Relaxed structures from a DFT study of these cases:
- the reaction Hf(OtBu)4 → C16H35HfO4* + H* (by C-H scission; Hf(OtBu)4 = tetrakis(tert-butoxo)hafnium) on bare Cu(111)
- the reaction Hf(OtBu)4 → Hf(OtBu)3* + OtBu* (Hf(OtBu)4 = tetrakis(tert-butoxo)hafnium) on bare Cu(111)
- tetrakis(tert-butoxo)hafnium adsorbed on bare Cu(111)

They can include metastable forms and reference structures, such as a clean host or a free molecule. Learned potentials proposed many of the starting structures, and made any amorphous part.

A slab (C16Cu108H36HfO4), relaxed in r2SCAN+rVV10 with the first 54 atoms held:
165
Lattice="13.0813 0 0 -6.5407 11.3288 0 0 0 30" pbc="T T F"
Cu 2.907 0 6
Cu 7.267 0 6
Cu 11.628 0 6
Cu 0.727 1.259 6
Cu 5.087 1.259 6
Cu 9.448 1.259 6
Cu -1.454 2.518 6
Cu 2.907 2.518 6
Cu 7.267 2.518 6
Cu 0.727 3.776 6
Cu 5.087 3.776 6
Cu 9.448 3.776 6
Cu -1.454 5.035 6
Cu 2.907 5.035 6
Cu 7.267 5.035 6
Cu -3.634 6.294 6
Cu 0.727 6.294 6
Cu 5.087 6.294 6
Cu -1.454 7.552 6
Cu 2.907 7.552 6
Cu 7.267 7.552 6
Cu -3.634 8.811 6
Cu 0.727 8.811 6
Cu 5.087 8.811 6
Cu -5.814 10.07 6
Cu -1.454 10.07 6
Cu 2.907 10.07 6
Cu 1.454 0 8.056
Cu 5.814 0 8.056
Cu 10.174 0 8.056
Cu -0.727 1.259 8.056
Cu 3.634 1.259 8.056
Cu 7.994 1.259 8.056
Cu 1.454 2.518 8.056
Cu 5.814 2.518 8.056
Cu 10.174 2.518 8.056
Cu -0.727 3.776 8.056
Cu 3.634 3.776 8.056
Cu 7.994 3.776 8.056
Cu -2.907 5.035 8.056
Cu 1.454 5.035 8.056
Cu 5.814 5.035 8.056
Cu -0.727 6.294 8.056
Cu 3.634 6.294 8.056
Cu 7.994 6.294 8.056
Cu -2.907 7.552 8.056
Cu 1.454 7.552 8.056
Cu 5.814 7.552 8.056
Cu -5.087 8.811 8.056
Cu -0.727 8.811 8.056
Cu 3.634 8.811 8.056
Cu -2.907 10.07 8.056
Cu 1.454 10.07 8.056
Cu 5.814 10.07 8.056
Cu 0 0.002 10.099
Cu 8.722 0.006 10.111
Cu 2.171 1.248 10.104
Cu 6.537 1.258 10.095
Cu 10.894 1.252 10.065
Cu 0.015 2.514 10.071
Cu 4.365 2.525 10.124
Cu 8.73 2.517 10.106
Cu -2.176 3.784 10.07
Cu 2.181 3.77 10.1
Cu 6.536 3.781 10.12
Cu 0.002 5.027 10.107
Cu 4.367 5.033 10.119
Cu 8.708 5.031 10.129
Cu -2.171 6.289 10.098
Cu 2.182 6.295 10.094
Cu 6.536 6.284 10.118
Cu 4.364 7.543 10.12
Cu 8.723 7.545 10.093
Cu 0.001 7.551 10.097
Cu -2.18 8.807 10.097
Cu 2.177 8.818 10.089
Cu 6.535 8.809 10.094
Cu -4.363 10.065 10.1
Cu -0.003 10.07 10.097
Cu 4.357 10.077 10.092
Cu -2.185 11.321 10.091
Cu -1.446 2.514 12.048
Cu 11.626 0.014 12.136
Cu 5.082 1.224 12.133
Cu 2.878 2.494 12.137
Cu 7.293 2.474 12.112
Cu 9.486 3.759 12.148
Cu -1.448 5.023 12.15
Cu 2.85 5.029 12.111
Cu -3.604 6.304 12.136
Cu 0.717 6.296 12.137
Cu -1.449 7.55 12.136
Cu 2.878 7.571 12.13
Cu 7.293 7.594 12.112
Cu -3.622 8.812 12.136
Cu 0.72 8.813 12.134
Cu 5.084 8.849 12.131
Cu -5.818 10.077 12.137
Cu -1.455 10.062 12.137
Cu 2.905 10.07 12.132
Cu -3.638 11.319 12.129
Cu 0.727 11.318 12.136
Cu 0.704 1.258 12.179
Cu 9.477 1.258 12.176
Cu 5.038 3.695 12.187
Cu 0.708 3.755 12.162
Cu 7.36 5.03 12.189
Cu 5.038 6.381 12.174
O 5.8 5.053 13.451
Hf 11.871 1.945 14.623
H -4.121 10.829 14.612
H 1.483 11.235 14.618
H -0.649 6.167 14.715
H 2.716 1.97 14.841
H 3.742 4.366 14.935
C 5.777 5.082 14.897
H -3.019 5.383 14.945
H 3.515 9.805 14.894
H 5.817 2.927 15.026
H 7.42 3.687 15.002
H 3.892 6.133 14.956
H 7.616 6.211 14.981
H 6.148 7.208 14.951
O 0.303 0.959 15.248
O 10.298 1.087 15.289
C 4.324 5.201 15.334
C 6.589 6.288 15.348
O -1.1 3.659 15.44
C 6.399 3.781 15.386
C 8.103 0.231 15.661
H 7.709 1.247 15.732
H -5.163 9.94 15.732
C -4.451 10.765 15.655
C -0.456 5.928 15.765
C 2.395 1.918 15.887
H 0.588 5.621 15.858
C 3.601 10.121 15.939
C -2.843 5.182 16.007
C 9.558 0.191 16.109
C 1.439 0.746 16.078
H 1.896 2.858 16.14
C -1.381 4.808 16.225
H 4.659 10.117 16.211
H 9.588 4.36 16.315
H -3.578 10.544 16.275
H 0.946 10.896 16.272
H 4.242 5.194 16.424
H 6.612 6.355 16.439
H -0.615 6.833 16.357
H 3.282 1.808 16.515
H 6.432 3.749 16.478
H -3.11 6.075 16.577
H 3.07 9.399 16.564
C 0.951 0.669 17.522
C 9.689 0.673 17.552
H 9.307 1.692 17.638
H -6.293 11.171 17.635
C -1.12 4.452 17.685
H 0.446 1.598 17.798
H -0.073 4.171 17.821
H 10.738 0.665 17.858
H -1.75 3.612 17.985
H 9.123 0.031 18.229
H 1.787 0.51 18.206
H -1.337 5.301 18.336

A slab (C16Cu108H36HfO4), relaxed in r2SCAN+rVV10 with the first 54 atoms held:
165
Lattice="13.0813 0 0 -6.5407 11.3288 0 0 0 30" pbc="T T F"
Cu 2.907 0 6
Cu 7.267 0 6
Cu 11.628 0 6
Cu 0.727 1.259 6
Cu 5.087 1.259 6
Cu 9.448 1.259 6
Cu -1.454 2.518 6
Cu 2.907 2.518 6
Cu 7.267 2.518 6
Cu 0.727 3.776 6
Cu 5.087 3.776 6
Cu 9.448 3.776 6
Cu -1.454 5.035 6
Cu 2.907 5.035 6
Cu 7.267 5.035 6
Cu -3.634 6.294 6
Cu 0.727 6.294 6
Cu 5.087 6.294 6
Cu -1.454 7.552 6
Cu 2.907 7.552 6
Cu 7.267 7.552 6
Cu -3.634 8.811 6
Cu 0.727 8.811 6
Cu 5.087 8.811 6
Cu -5.814 10.07 6
Cu -1.454 10.07 6
Cu 2.907 10.07 6
Cu 1.454 0 8.056
Cu 5.814 0 8.056
Cu 10.174 0 8.056
Cu -0.727 1.259 8.056
Cu 3.634 1.259 8.056
Cu 7.994 1.259 8.056
Cu 1.454 2.518 8.056
Cu 5.814 2.518 8.056
Cu 10.174 2.518 8.056
Cu -0.727 3.776 8.056
Cu 3.634 3.776 8.056
Cu 7.994 3.776 8.056
Cu -2.907 5.035 8.056
Cu 1.454 5.035 8.056
Cu 5.814 5.035 8.056
Cu -0.727 6.294 8.056
Cu 3.634 6.294 8.056
Cu 7.994 6.294 8.056
Cu -2.907 7.552 8.056
Cu 1.454 7.552 8.056
Cu 5.814 7.552 8.056
Cu -5.087 8.811 8.056
Cu -0.727 8.811 8.056
Cu 3.634 8.811 8.056
Cu -2.907 10.07 8.056
Cu 1.454 10.07 8.056
Cu 5.814 10.07 8.056
Cu 0.002 0.001 10.092
Cu 2.179 1.258 10.095
Cu 6.533 1.258 10.087
Cu 10.874 1.256 10.123
Cu 0.001 2.514 10.085
Cu 4.359 2.518 10.093
Cu 8.717 2.495 10.117
Cu -2.164 3.791 10.101
Cu 2.173 3.777 10.091
Cu 6.551 3.756 10.117
Cu 4.366 5.04 10.084
Cu 8.718 5.035 10.078
Cu -2.172 6.26 10.149
Cu 2.18 6.288 10.074
Cu 6.544 6.292 10.091
Cu -4.356 7.545 10.098
Cu -0.008 7.549 10.075
Cu 4.35 7.553 10.107
Cu -2.18 8.802 10.086
Cu 2.183 8.82 10.072
Cu 6.548 8.808 10.089
Cu -4.361 10.068 10.092
Cu 0.016 10.078 10.127
Cu 4.366 10.073 10.091
Cu -2.183 11.325 10.083
Cu 8.71 0.023 10.151
Cu -0.022 5.044 10.17
Cu 0.732 1.261 12.132
Cu 5.031 1.252 12.1
Cu -1.428 2.53 12.105
Cu 2.903 2.51 12.14
Cu 0.751 3.759 12.13
Cu 5.073 3.781 12.117
Cu 9.451 3.794 12.072
Cu 2.927 5.016 12.104
Cu 7.267 5.022 12.125
Cu 0.753 6.309 12.138
Cu 5.094 6.29 12.125
Cu 9.418 6.292 12.139
Cu 2.932 7.55 12.149
Cu 7.262 7.546 12.135
Cu -1.475 7.559 12.108
Cu -3.65 8.807 12.129
Cu 0.73 8.821 12.124
Cu 5.104 8.804 12.123
Cu -5.808 10.06 12.131
Cu -1.489 10.054 12.106
Cu 2.939 10.075 12.08
Cu -3.653 11.318 12.132
Cu 5.123 11.32 12.125
Cu 7.214 0.025 12.209
Cu 7.245 2.494 12.171
Cu 9.509 1.288 12.292
Cu -1.454 5.028 12.405
H 1.498 7.607 13.054
C 7.025 0.893 14.044
H 2.696 10.182 14.094
H 6.787 1.968 14.169
H -0.691 7.456 14.202
O 9.354 1.401 14.331
H 1.043 5.644 14.286
H 6.157 0.378 14.474
H 6.635 4.644 14.54
O -1.54 4.891 14.469
H 12.631 0.134 14.613
Hf 10.37 3.179 14.732
H 8.415 6.462 14.782
C 8.275 0.642 14.897
H 1.224 9.862 15.027
C 2.114 10.493 14.976
C -1.08 7.151 15.183
H -2.151 7.353 15.203
H 1.131 1.921 15.336
C 0.683 5.362 15.283
H 0.856 4.293 15.409
C -0.797 5.677 15.431
C 6.599 4.563 15.633
H 4.705 11.022 15.618
C 5.752 11.319 15.646
O 8.948 4.06 15.666
O 11.659 2.291 15.84
H 2.739 10.288 15.847
H 6.294 3.548 15.891
C 8.294 6.365 15.867
H -0.585 7.776 15.931
H 5.833 5.252 15.993
H 1.28 5.912 16.015
H 6.341 10.509 16.084
C 7.96 4.92 16.226
H 7.487 7.032 16.179
C 8.016 1.11 16.333
C -0.616 1.283 16.433
C 0.84 1.733 16.374
H 7.671 2.138 16.353
H 9.214 6.691 16.351
H 7.264 0.47 16.8
H 1.495 0.958 16.777
H 8.937 1.044 16.92
C -1.239 5.32 16.853
H 0.989 2.646 16.953
H -2.308 5.483 16.978
H -1.017 4.277 17.077
H -0.708 5.951 17.568
C 7.952 4.727 17.741
H 10.98 0.763 17.918
C 12.016 1.103 17.881
H 7.707 3.695 17.996
H 8.932 4.961 18.161
H 7.212 5.383 18.203
H 12.64 0.365 18.389
H -0.992 2.05 18.419
